Relaxed structures: NiIn with Zn on 3 of 12 Ni sites and Al on 1 of 12 In sites

The cell and atoms relaxed within their starting symmetry. The learned potential PET-MAD chose the sites of any additives.

The crystal (AlIn11Ni9Zn3), relaxed in r2SCAN:
24
Lattice="6.7802 0.0635 -0.1268 -1.1857 6.6973 0.1291 -2.9658 -3.2375 9.2141" pbc="T T T"
In 2.846 3.389 0.023
In 3.228 0.187 1.294
In -0.747 3.46 1.452
Zn 5.739 0.927 2.206
Ni 3.775 2.567 2.301
Zn 1.756 4.25 2.334
Ni -0.247 5.915 2.365
In 1.471 1.61 3.205
In 4.284 5.017 3.201
In 1.878 -1.578 4.53
Ni 2.676 3.479 4.576
Ni -0.106 0.086 4.658
In -2.093 1.779 4.779
In -1.64 -1.615 6.156
In 1.266 1.921 6.163
Ni 2.718 -2.353 6.836
Zn 0.826 -0.775 6.89
Ni -1.033 0.954 6.978
Ni -3.039 2.626 7.028
In 3.364 0.17 7.617
Al -0.73 3.309 7.765
Ni 1.804 -1.576 9.074
In 2.659 3.482 9.111
Ni -2.078 1.811 9.271
